Relaxed structures from a DFT study of an adlayer of dmap on Ni(111)

They can include metastable forms and reference structures, such as a clean host or a free molecule. Learned potentials proposed many of the starting structures, and made any amorphous part.

A slab (C25H60N5Ni100O5, net moment 64.9 μB), relaxed in rev-vdW-DF2 with the first 50 atoms held:
195
Lattice="12.3637 0 0 -6.1818 10.7072 0 0 0 27.5" pbc="T T F"
Ni 0 0 6
Ni 2.473 0 6
Ni 4.946 0 6
Ni 7.418 0 6
Ni 9.891 0 6
Ni -1.236 2.141 6
Ni 1.236 2.141 6
Ni 3.709 2.141 6
Ni 6.182 2.141 6
Ni 8.655 2.141 6
Ni -2.473 4.283 6
Ni 0 4.283 6
Ni 2.473 4.283 6
Ni 4.946 4.283 6
Ni 7.418 4.283 6
Ni -3.709 6.424 6
Ni -1.236 6.424 6
Ni 1.236 6.424 6
Ni 3.709 6.424 6
Ni 6.182 6.424 6
Ni -4.946 8.566 6
Ni -2.473 8.566 6
Ni 0 8.566 6
Ni 2.473 8.566 6
Ni 4.946 8.566 6
Ni 0 1.428 8.019
Ni 2.473 1.428 8.019
Ni 4.946 1.428 8.019
Ni 7.418 1.428 8.019
Ni 9.891 1.428 8.019
Ni -1.236 3.569 8.019
Ni 1.236 3.569 8.019
Ni 3.709 3.569 8.019
Ni 6.182 3.569 8.019
Ni 8.655 3.569 8.019
Ni -2.473 5.71 8.019
Ni 0 5.71 8.019
Ni 2.473 5.71 8.019
Ni 4.946 5.71 8.019
Ni 7.418 5.71 8.019
Ni -3.709 7.852 8.019
Ni -1.236 7.852 8.019
Ni 1.236 7.852 8.019
Ni 3.709 7.852 8.019
Ni 6.182 7.852 8.019
Ni -4.946 9.993 8.019
Ni -2.473 9.993 8.019
Ni 0 9.993 8.019
Ni 2.473 9.993 8.019
Ni 4.946 9.993 8.019
Ni 1.226 0.71 10.016
Ni 3.702 0.733 10.019
Ni 6.186 0.733 10.033
Ni 8.661 0.707 10.023
Ni 9.908 2.846 10.042
Ni -0.013 2.855 10.017
Ni 2.457 2.854 10.038
Ni 4.954 2.853 10.039
Ni -1.236 5.023 10.042
Ni 1.257 4.987 10.042
Ni 3.705 4.995 10.02
Ni 8.65 4.989 10.012
Ni -0.005 7.133 10.017
Ni 4.969 7.131 10.041
Ni 7.413 7.139 10.019
Ni 2.476 7.162 10.039
Ni -3.683 9.264 10.047
Ni -1.239 9.274 10.017
Ni 1.224 9.262 10.045
Ni 3.702 9.282 10.036
Ni 6.186 9.309 10.043
Ni 11.107 0.705 10.088
Ni 7.401 2.867 10.08
Ni 6.17 4.995 10.059
Ni -2.482 7.133 10.062
Ni 4.93 0.003 11.958
Ni 7.384 0.002 11.962
Ni 1.229 2.144 12.001
Ni 3.696 2.083 12.019
Ni 8.669 2.136 11.982
Ni -2.45 4.278 11.995
Ni -0.007 4.313 11.994
Ni 4.955 4.303 12.026
Ni 1.262 6.42 11.986
Ni 8.646 6.417 12.013
Ni 3.712 6.45 11.985
Ni -4.941 8.594 11.999
Ni 0.007 8.567 12.035
Ni 4.979 8.562 11.985
Ni -3.693 10.69 11.989
Ni 11.077 2.172 12.111
Ni 2.418 4.311 12.09
Ni 7.443 4.257 12.066
Ni -1.233 6.389 12.099
Ni 6.155 6.465 12.109
Ni -2.51 8.592 12.122
Ni 2.473 8.552 12.12
Ni 3.684 10.668 12.144
Ni 6.187 10.662 12.115
Ni 6.191 2.118 12.2
O 0.044 1.483 13.405
O 3.739 3.496 13.358
O 7.435 5.781 13.468
O -1.158 7.853 13.459
O 2.86 9.677 13.684
H 4.048 7.311 14.187
H 8.126 1.256 14.309
N 6.171 2.042 14.333
H 8.034 3.036 14.314
H 0.642 6.261 14.399
H 0.06 10.654 14.373
H 2.186 0.562 14.472
H 4.605 0.624 14.527
H -3.852 7.167 14.528
H 5.926 4.096 14.637
C 7.591 2.121 14.725
C 3.966 3.244 14.75
H -2.806 4.877 14.678
C 7.915 6.265 14.749
C 5.653 0.756 14.828
C 0.387 1.7 14.793
H 0.871 2.695 14.847
C -0.655 7.921 14.825
H 0.156 8.669 14.834
C 3.442 9.24 14.932
H 3.48 2.284 14.994
C 5.465 3.163 14.999
H 2.455 7.316 14.996
C 3.47 7.734 15.032
H 4.486 9.609 14.978
H 10.758 2.424 15.057
H 6.299 7.609 15.132
C 1.36 0.612 15.205
H -0.856 5.806 15.237
C -0.07 6.571 15.186
H -5.323 10.338 15.191
H 2.273 4.451 15.316
H -2.187 9.34 15.254
C 8.808 5.231 15.408
H 3.831 5.303 15.382
H 10.988 0.728 15.542
C -0.93 1.733 15.597
C 3.335 4.346 15.583
H 5.936 5.934 15.574
C 6.724 6.71 15.608
C -1.781 8.437 15.737
H 7.688 2.118 15.832
H 8.239 4.369 15.774
H -2.606 7.706 15.773
H 8.894 0.282 15.897
H 5.752 0.7 15.93
H 1.551 9.651 15.901
H 3.966 7.425 15.963
H 5.638 3.083 16.095
H 0.473 6.612 16.142
C 2.621 9.909 16.05
H 1.779 0.791 16.206
H -3.04 5.678 16.269
H -1.008 4.171 16.529
H 3.412 4.12 16.659
H 6.817 9.083 16.81
H 4.077 0.042 17.002
N -0.886 2.138 16.994
N 7.112 7.014 16.993
H 0.615 3.682 17.106
N -1.342 8.781 17.1
C -0.479 3.508 17.227
H 2.632 7.553 17.427
N 3.035 9.641 17.434
C 6.545 8.263 17.486
H 7.267 4.989 17.577
H 5.437 8.248 17.581
H 11.716 0.186 17.72
H -0.828 6.798 17.654
C -2.14 9.87 17.657
H -3.207 9.587 17.798
H 9.364 0.991 17.891
C -0.306 1.207 17.943
C 6.807 5.927 17.912
H 0.806 1.214 17.966
H 5.709 5.755 18.013
C -1.43 7.641 18.013
C 2.392 8.455 18.002
H 1.286 8.566 18.025
H -2.479 7.291 18.134
C 8.883 0.081 18.278
H 7.782 0.254 18.333
H -0.747 3.802 18.255
H 6.967 8.49 18.479
H -1.732 10.156 18.64
H 7.206 6.163 18.91
H -0.649 1.468 18.959
H -1.045 7.934 19.001
H 2.753 8.305 19.031
H 3.063 10.61 19.303

A slab (C25H60N5Ni100O5, net moment 64.9 μB), relaxed in rev-vdW-DF2 with the first 50 atoms held:
195
Lattice="12.3637 0 0 -6.1818 10.7072 0 0 0 27.5" pbc="T T F"
Ni 0 0 6
Ni 2.473 0 6
Ni 4.946 0 6
Ni 7.418 0 6
Ni 9.891 0 6
Ni -1.236 2.141 6
Ni 1.236 2.141 6
Ni 3.709 2.141 6
Ni 6.182 2.141 6
Ni 8.655 2.141 6
Ni -2.473 4.283 6
Ni 0 4.283 6
Ni 2.473 4.283 6
Ni 4.946 4.283 6
Ni 7.418 4.283 6
Ni -3.709 6.424 6
Ni -1.236 6.424 6
Ni 1.236 6.424 6
Ni 3.709 6.424 6
Ni 6.182 6.424 6
Ni -4.946 8.566 6
Ni -2.473 8.566 6
Ni 0 8.566 6
Ni 2.473 8.566 6
Ni 4.946 8.566 6
Ni 0 1.428 8.019
Ni 2.473 1.428 8.019
Ni 4.946 1.428 8.019
Ni 7.418 1.428 8.019
Ni 9.891 1.428 8.019
Ni -1.236 3.569 8.019
Ni 1.236 3.569 8.019
Ni 3.709 3.569 8.019
Ni 6.182 3.569 8.019
Ni 8.655 3.569 8.019
Ni -2.473 5.71 8.019
Ni 0 5.71 8.019
Ni 2.473 5.71 8.019
Ni 4.946 5.71 8.019
Ni 7.418 5.71 8.019
Ni -3.709 7.852 8.019
Ni -1.236 7.852 8.019
Ni 1.236 7.852 8.019
Ni 3.709 7.852 8.019
Ni 6.182 7.852 8.019
Ni -4.946 9.993 8.019
Ni -2.473 9.993 8.019
Ni 0 9.993 8.019
Ni 2.473 9.993 8.019
Ni 4.946 9.993 8.019
Ni 1.23 0.711 10.01
Ni 3.709 0.734 10.024
Ni 8.65 0.711 10.018
Ni 4.955 2.849 10.039
Ni 9.908 2.844 10.043
Ni -0.012 2.857 10.016
Ni 2.46 2.853 10.039
Ni -1.238 5.022 10.039
Ni 1.255 4.989 10.039
Ni 3.705 4.997 10.014
Ni 8.649 4.987 10.011
Ni -0.006 7.134 10.018
Ni 4.969 7.129 10.046
Ni 7.411 7.139 10.017
Ni 2.475 7.164 10.045
Ni -3.684 9.266 10.043
Ni -1.24 9.275 10.018
Ni 3.701 9.279 10.023
Ni 6.184 9.309 10.04
Ni 6.202 0.726 10.072
Ni 11.111 0.711 10.072
Ni 7.399 2.867 10.085
Ni 6.173 4.995 10.056
Ni -2.484 7.133 10.058
Ni 1.222 9.268 10.061
Ni 1.225 2.142 11.995
Ni 3.695 2.081 12.034
Ni 8.665 2.151 11.985
Ni -2.453 4.274 11.994
Ni -0.007 4.312 11.991
Ni 4.95 4.307 12.007
Ni 1.256 6.417 11.993
Ni 3.712 6.448 11.996
Ni 8.635 6.414 12.003
Ni -4.944 8.593 11.993
Ni -0.018 8.552 12.038
Ni 4.973 8.56 11.986
Ni -3.695 10.692 11.985
Ni -1.25 10.706 11.97
Ni 1.21 10.702 12.047
Ni 3.696 10.698 12.05
Ni 11.087 2.178 12.121
Ni 2.416 4.314 12.075
Ni 7.44 4.256 12.074
Ni -1.244 6.378 12.09
Ni 6.154 6.465 12.116
Ni 2.476 8.516 12.118
Ni -2.525 8.594 12.117
Ni 6.194 10.673 12.093
Ni 6.181 2.123 12.22
O 3.731 3.535 13.35
O 0.061 1.483 13.433
O 7.446 5.755 13.479
O -1.238 7.825 13.453
O 2.642 9.892 13.527
H 5.255 9.517 14.242
H 5.853 0.011 14.439
H 7.882 1.057 14.442
N 6.065 2.097 14.377
H 8.053 2.823 14.373
H 0.736 6.412 14.37
H 2.309 0.586 14.491
H -2.735 4.765 14.541
H -3.717 7.069 14.493
H 4.325 0.899 14.587
H 6.024 4.176 14.57
H 4.306 8.041 14.586
H 1.053 2.741 14.72
C 8.026 6.191 14.738
C 0.527 1.768 14.772
C 7.471 2.002 14.81
C 3.987 3.518 14.754
C -0.724 7.923 14.81
H 0.021 8.728 14.793
C 5.38 0.898 14.885
H 4.008 5.676 14.905
C 4.49 9.081 14.91
C 3.2 9.863 14.858
C 5.48 3.315 14.988
H 9.57 0.206 15.143
C -0.023 6.622 15.148
C 1.484 0.679 15.217
H 3.413 2.677 15.187
H 2.421 4.931 15.193
H -0.729 5.779 15.163
H 6.518 7.606 15.245
H -5.217 10.416 15.25
H -1.403 2.616 15.266
C 8.92 5.111 15.315
H -2.312 9.252 15.324
C 3.5 4.819 15.376
H 2.023 8.224 15.555
H 11.192 0.901 15.711
C -0.681 1.883 15.701
H 8.345 4.251 15.674
H 6.075 5.949 15.675
C 6.91 6.675 15.678
C -1.834 8.369 15.779
H 1.238 9.8 15.781
H 7.54 2.034 15.92
H -2.616 7.601 15.878
H 4.87 9.078 15.94
C 2.2 9.27 15.853
H 5.47 0.849 15.988
H 5.657 3.279 16.087
H 0.495 6.684 16.115
H 1.877 0.904 16.22
H -2.871 5.51 16.165
H 3.683 4.834 16.463
H 0.816 3.908 16.555
N 7.38 6.936 17.048
H 7.018 9.01 16.987
H -2.171 10.67 17.049
N -0.316 2.205 17.078
H -0.858 4.274 17.073
N -1.319 8.736 17.113
N 2.701 9.33 17.236
C 0.02 3.61 17.251
H 3.351 7.331 17.259
H 8.176 0.573 17.583
H 7.614 4.895 17.551
H -0.73 6.765 17.64
C 6.805 8.143 17.626
C -2.103 9.808 17.722
H 10.048 2.375 17.836
H 5.704 8.074 17.771
H 10.783 0.737 17.892
C 7.151 5.809 17.941
C 2.759 8.024 17.875
C 10.998 1.81 18.003
C -1.317 7.601 18.036
H 1.753 7.573 18.035
H -3.137 9.49 17.974
H 6.063 5.607 18.092
C 1.963 10.286 18.052
H -2.347 7.233 18.236
H 0.898 9.995 18.183
H 0.379 3.783 18.277
H 7.259 8.327 18.612
H -1.615 10.134 18.655
H 7.595 6.02 18.926
H 3.25 8.112 18.856
H -1.041 2.002 19.038
H -0.864 7.909 18.992
H 2.434 10.368 19.044

A slab (C30H72N6Ni100O6, net moment 65.2 μB), relaxed in rev-vdW-DF2 with the first 50 atoms held:
214
Lattice="12.3637 0 0 -6.1818 10.7072 0 0 0 27.5" pbc="T T F"
Ni 0 0 6
Ni 2.473 0 6
Ni 4.946 0 6
Ni 7.418 0 6
Ni 9.891 0 6
Ni -1.236 2.141 6
Ni 1.236 2.141 6
Ni 3.709 2.141 6
Ni 6.182 2.141 6
Ni 8.655 2.141 6
Ni -2.473 4.283 6
Ni 0 4.283 6
Ni 2.473 4.283 6
Ni 4.946 4.283 6
Ni 7.418 4.283 6
Ni -3.709 6.424 6
Ni -1.236 6.424 6
Ni 1.236 6.424 6
Ni 3.709 6.424 6
Ni 6.182 6.424 6
Ni -4.946 8.566 6
Ni -2.473 8.566 6
Ni 0 8.566 6
Ni 2.473 8.566 6
Ni 4.946 8.566 6
Ni 0 1.428 8.019
Ni 2.473 1.428 8.019
Ni 4.946 1.428 8.019
Ni 7.418 1.428 8.019
Ni 9.891 1.428 8.019
Ni -1.236 3.569 8.019
Ni 1.236 3.569 8.019
Ni 3.709 3.569 8.019
Ni 6.182 3.569 8.019
Ni 8.655 3.569 8.019
Ni -2.473 5.71 8.019
Ni 0 5.71 8.019
Ni 2.473 5.71 8.019
Ni 4.946 5.71 8.019
Ni 7.418 5.71 8.019
Ni -3.709 7.852 8.019
Ni -1.236 7.852 8.019
Ni 1.236 7.852 8.019
Ni 3.709 7.852 8.019
Ni 6.182 7.852 8.019
Ni -4.946 9.993 8.019
Ni -2.473 9.993 8.019
Ni 0 9.993 8.019
Ni 2.473 9.993 8.019
Ni 4.946 9.993 8.019
Ni 1.222 0.716 10
Ni 3.722 0.711 10.005
Ni 6.192 0.709 10.046
Ni 11.117 0.72 10.003
Ni -0.023 2.877 10.049
Ni 2.475 2.851 10.01
Ni 4.957 2.852 10
Ni 9.893 2.851 10.046
Ni -1.238 4.998 10.024
Ni 1.228 5.008 10.023
Ni 3.716 4.988 9.995
Ni 6.216 4.979 10.046
Ni -2.478 7.138 10.02
Ni 4.951 7.131 9.989
Ni 7.425 7.141 10.022
Ni -3.702 9.275 10.009
Ni 3.696 9.27 10.031
Ni 6.205 9.291 10.042
Ni 8.628 0.701 10.056
Ni 7.412 2.875 10.079
Ni 8.634 5.004 10.108
Ni 2.449 7.139 10.085
Ni 0.013 7.17 10.073
Ni -1.236 9.283 10.102
Ni 1.251 9.269 10.095
Ni 2.435 0.019 11.939
Ni 4.984 8.525 11.941
Ni 9.876 0.001 11.976
Ni 12.346 0.013 12.035
Ni 1.254 2.16 11.958
Ni 3.659 2.193 11.992
Ni 6.222 2.201 12.043
Ni 8.645 2.152 12.007
Ni 2.515 4.285 11.971
Ni 4.975 4.312 11.987
Ni 9.888 4.278 12.01
Ni -1.244 6.447 11.958
Ni 3.74 6.374 11.958
Ni 6.18 6.393 11.978
Ni 4.884 0.013 12.055
Ni 11.121 2.145 12.106
Ni 0.004 4.276 12.08
Ni 1.221 6.373 12.146
Ni 8.651 6.399 12.091
Ni -2.484 8.577 12.068
Ni 7.383 8.598 12.058
Ni 1.275 10.674 12.131
Ni 2.576 8.479 12.219
Ni 0.022 8.572 12.164
Ni 7.435 4.293 12.514
O 4.887 1.6 13.333
O -3.799 7.893 13.434
O 11.433 0.825 13.588
O 0.689 5.108 13.71
O 0.376 9.799 13.701
H 1.554 1.736 13.931
H -2.154 5.262 14.049
H 5.138 7.768 14.037
H 4.851 9.556 14.012
H 7.55 1.711 14.18
N 3.129 8.359 14.254
O 7.647 4.508 14.359
H 3.505 6.293 14.445
H -1.578 8.15 14.442
H 2.821 0.562 14.535
H 9.181 2.386 14.467
H -1.412 3.704 14.51
C 4.564 8.605 14.476
H 2.716 10.387 14.521
H 0.367 2.891 14.553
H 4.746 3.77 14.583
H 1.819 6.756 14.692
H -1.902 10.284 14.659
C -0.188 0.84 14.832
C 4.659 1.653 14.752
C 0.843 1.931 14.764
C -1.491 4.766 14.786
C -3.688 8.239 14.842
C 8.194 2.207 14.928
H 3.094 3.196 14.857
C -0.122 5.404 14.863
H -0.243 6.5 14.912
C 2.845 7.06 14.883
H -3.905 9.316 14.906
C 0.913 9.321 14.943
H -5.881 10.558 14.94
H 0.623 8.261 15.028
C 2.421 9.427 14.976
C 3.778 0.464 15.058
H 6.691 7.491 15.124
H 5.639 1.523 15.231
C 4.149 3.042 15.166
C -2.27 7.924 15.271
C 7.602 3.528 15.384
H -2.192 6.865 15.528
H 4.787 8.676 15.559
H 10.213 0.732 15.688
H 1.433 2.007 15.686
H 6.551 3.368 15.684
C 7.634 7.504 15.682
H 8.339 1.525 15.777
H -1.97 4.84 15.766
H 7.936 6.446 15.782
C 11.215 1.009 16.026
H 3.036 7.132 15.972
H 2.774 9.407 16.028
H 3.587 0.318 16.13
H 5.263 5.172 16.137
H -1.961 8.5 16.146
H 6.866 0.388 16.197
C 0.548 4.95 16.186
H 1.626 5.204 16.187
C 0.389 10.043 16.189
H -1.2 2.085 16.322
H 0.482 3.86 16.258
H -0.695 9.982 16.287
N 4.4 3.31 16.581
H 8.622 5.038 16.591
C 8.34 3.982 16.685
H 9.29 3.407 16.788
H 0.173 7.493 16.814
C 4.58 4.722 16.872
H 3.623 5.286 16.863
H 1.269 0.223 17.023
H 5.408 7.405 17.027
N 7.373 8.154 16.975
H 0.833 9.574 17.081
N 11.535 0.161 17.172
H 6.424 2.173 17.426
H 2.44 3.105 17.437
N -0.151 5.498 17.354
H 3.451 1.629 17.459
C 3.479 2.722 17.538
H -3.172 9.089 17.55
C 0.476 0.449 17.745
C 0.273 6.843 17.688
C 6.29 7.477 17.677
H 9.521 0.022 17.762
N 7.564 3.867 17.925
H 5.038 4.829 17.865
H -3.236 7.343 17.939
C -3.841 8.274 17.863
H 6.56 6.449 17.998
H 1.333 6.887 18.036
H 0.569 1.511 18.073
C 10.504 0.273 18.189
C 7.119 2.509 18.205
H 7.968 1.792 18.29
H -0.462 3.633 18.271
C -0.069 4.63 18.517
H -0.366 7.251 18.488
H 10.431 1.299 18.621
H 3.823 2.97 18.555
H 6.006 8.061 18.567
H -5.545 10.515 18.623
H 8.694 5.387 18.844
H 0.971 4.512 18.902
H -4.199 8.522 18.873
C 8.361 4.358 19.04
H 4.533 10.279 19.012
H 6.574 2.499 19.162
H 9.268 3.735 19.22
H -0.684 5.047 19.33
H 7.757 4.354 19.961

A slab (C30H72N6Ni100O6, net moment 65.2 μB), relaxed in rev-vdW-DF2 with the first 50 atoms held:
214
Lattice="12.3637 0 0 -6.1818 10.7072 0 0 0 27.5" pbc="T T F"
Ni 0 0 6
Ni 2.473 0 6
Ni 4.946 0 6
Ni 7.418 0 6
Ni 9.891 0 6
Ni -1.236 2.141 6
Ni 1.236 2.141 6
Ni 3.709 2.141 6
Ni 6.182 2.141 6
Ni 8.655 2.141 6
Ni -2.473 4.283 6
Ni 0 4.283 6
Ni 2.473 4.283 6
Ni 4.946 4.283 6
Ni 7.418 4.283 6
Ni -3.709 6.424 6
Ni -1.236 6.424 6
Ni 1.236 6.424 6
Ni 3.709 6.424 6
Ni 6.182 6.424 6
Ni -4.946 8.566 6
Ni -2.473 8.566 6
Ni 0 8.566 6
Ni 2.473 8.566 6
Ni 4.946 8.566 6
Ni 0 1.428 8.019
Ni 2.473 1.428 8.019
Ni 4.946 1.428 8.019
Ni 7.418 1.428 8.019
Ni 9.891 1.428 8.019
Ni -1.236 3.569 8.019
Ni 1.236 3.569 8.019
Ni 3.709 3.569 8.019
Ni 6.182 3.569 8.019
Ni 8.655 3.569 8.019
Ni -2.473 5.71 8.019
Ni 0 5.71 8.019
Ni 2.473 5.71 8.019
Ni 4.946 5.71 8.019
Ni 7.418 5.71 8.019
Ni -3.709 7.852 8.019
Ni -1.236 7.852 8.019
Ni 1.236 7.852 8.019
Ni 3.709 7.852 8.019
Ni 6.182 7.852 8.019
Ni -4.946 9.993 8.019
Ni -2.473 9.993 8.019
Ni 0 9.993 8.019
Ni 2.473 9.993 8.019
Ni 4.946 9.993 8.019
Ni 1.216 0.713 10.008
Ni 3.722 0.711 10.016
Ni 6.195 0.718 10.038
Ni 11.117 0.723 10.014
Ni 2.47 2.845 10.004
Ni 4.954 2.856 10.004
Ni 9.892 2.854 10.044
Ni -1.235 4.995 10.02
Ni 1.231 5.002 10.015
Ni 3.726 4.984 10.017
Ni -2.481 7.134 10.012
Ni 4.949 7.135 9.993
Ni 7.416 7.144 10.03
Ni -3.708 9.277 10.006
Ni -1.236 9.263 10.047
Ni 3.696 9.278 10.036
Ni 8.632 0.705 10.054
Ni -0.025 2.874 10.053
Ni 7.411 2.879 10.073
Ni 6.192 4.976 10.087
Ni 8.633 5.012 10.094
Ni 2.452 7.137 10.08
Ni 0.018 7.16 10.059
Ni 1.252 9.271 10.073
Ni 6.199 9.299 10.052
Ni 2.446 0.034 11.948
Ni -1.241 6.444 11.948
Ni 4.974 8.542 11.948
Ni 9.874 0.012 11.999
Ni 1.252 2.149 11.962
Ni 3.681 2.137 12.002
Ni 8.637 2.157 12
Ni -2.466 4.287 12.002
Ni 2.492 4.276 11.96
Ni 3.737 6.382 11.961
Ni 6.162 6.419 11.995
Ni -2.474 8.585 12.035
Ni -1.274 10.697 11.986
Ni 12.332 0.031 12.083
Ni -1.248 2.16 12.116
Ni 6.191 2.151 12.055
Ni 0.012 4.268 12.081
Ni 4.952 4.293 12.113
Ni -3.701 6.436 12.083
Ni 1.223 6.365 12.127
Ni 0.023 8.548 12.103
Ni 7.375 8.625 12.067
Ni 1.259 10.706 12.097
Ni 2.559 8.494 12.195
Ni 7.462 4.336 12.345
O 4.859 2.739 13.425
O -3.753 8.021 13.424
O 11.311 0.868 13.627
O 0.255 9.851 13.579
O 0.716 5.087 13.702
H 1.358 1.644 14.04
H -2.148 5.186 14.025
H 5.001 7.76 14.133
H 4.772 9.552 14.119
O 7.724 4.808 14.156
N 2.994 8.416 14.236
H 2.999 1.073 14.347
H 7.376 2.043 14.256
H 4.597 0.317 14.417
H 3.272 6.338 14.393
H -1.336 3.668 14.496
C 4.422 8.606 14.545
H 2.59 10.461 14.467
H 9.029 2.602 14.586
H -1.498 8.097 14.626
H 1.616 6.882 14.665
H -3.494 9.568 14.743
C 4.607 2.424 14.81
H 0.383 2.876 14.838
C -1.459 4.728 14.761
C -0.121 5.423 14.823
H -0.293 6.513 14.809
C -3.579 8.469 14.793
C -0.413 0.867 14.927
C 3.949 1.069 14.889
C 0.728 1.845 14.929
C 2.655 7.127 14.852
C 0.757 9.428 14.857
C 2.266 9.505 14.917
C 8.01 2.55 15.005
H 4.281 4.504 15.007
H 0.446 8.38 14.985
H 6.179 10.561 15.089
H 2.779 3.574 15.151
H 5.582 2.37 15.313
C 7.525 3.969 15.282
C -2.313 7.852 15.321
H 6.721 8.731 15.295
H -2.436 6.768 15.365
H 7.295 7.04 15.372
C 3.846 3.594 15.453
H 6.447 3.97 15.529
C 7.561 8.084 15.618
H 4.567 8.618 15.644
H -1.94 4.801 15.74
H 9.992 0.619 15.767
H 1.36 1.737 15.821
H 6.471 0.596 15.861
H 3.773 0.768 15.93
H 8.051 1.938 15.918
H 2.863 7.171 15.939
H 2.571 9.485 15.98
C 0.185 10.227 16.03
C 10.927 1.1 16.065
H 10.705 2.181 16.17
C 0.526 5.102 16.199
H 1.606 5.32 16.187
H -0.869 9.992 16.192
H -2.064 8.193 16.333
H 0.429 4.028 16.4
H 8.506 5.565 16.402
C 8.225 4.515 16.562
H 9.161 3.937 16.742
H 4.846 5.601 16.761
H 0.683 7.678 16.78
N 4.067 3.663 16.898
H -3.178 9.784 17.049
H 0.729 9.976 16.953
N -4.574 8.194 17.063
H -4.891 10.311 17.169
N 11.356 0.515 17.346
N -0.175 5.83 17.266
H 3.081 1.852 17.37
H 6.375 2.666 17.403
C 4.211 5.006 17.428
H 5.713 8.432 17.547
C -4.16 9.534 17.471
H 3.647 9.772 17.531
H 3.239 5.531 17.562
H 6.355 6.746 17.551
H 0.44 2.017 17.659
C 3.19 2.877 17.744
C 0.463 7.069 17.661
H 2.175 3.321 17.843
N 7.408 4.468 17.778
C 6.589 7.793 17.787
H -1.097 4.16 18.13
C 4.088 10.607 18.093
C -0.312 1.448 18.217
C 7.031 3.115 18.158
H 1.418 6.91 18.218
H 7.924 2.462 18.315
H -0.216 7.646 18.309
H 9.458 0.618 18.352
C -0.489 5.022 18.428
H 4.707 4.967 18.411
H 8.506 6.078 18.572
H -4.066 9.558 18.569
H -1.008 2.171 18.695
H 3.62 2.818 18.758
C 8.139 5.088 18.877
H 6.772 7.865 18.871
H 0.205 0.898 19.021
H 0.414 4.648 18.967
H 4.484 10.196 19.035
H 6.471 3.148 19.105
H -1.079 5.621 19.138
H 9.013 4.473 19.194
H 7.475 5.202 19.749
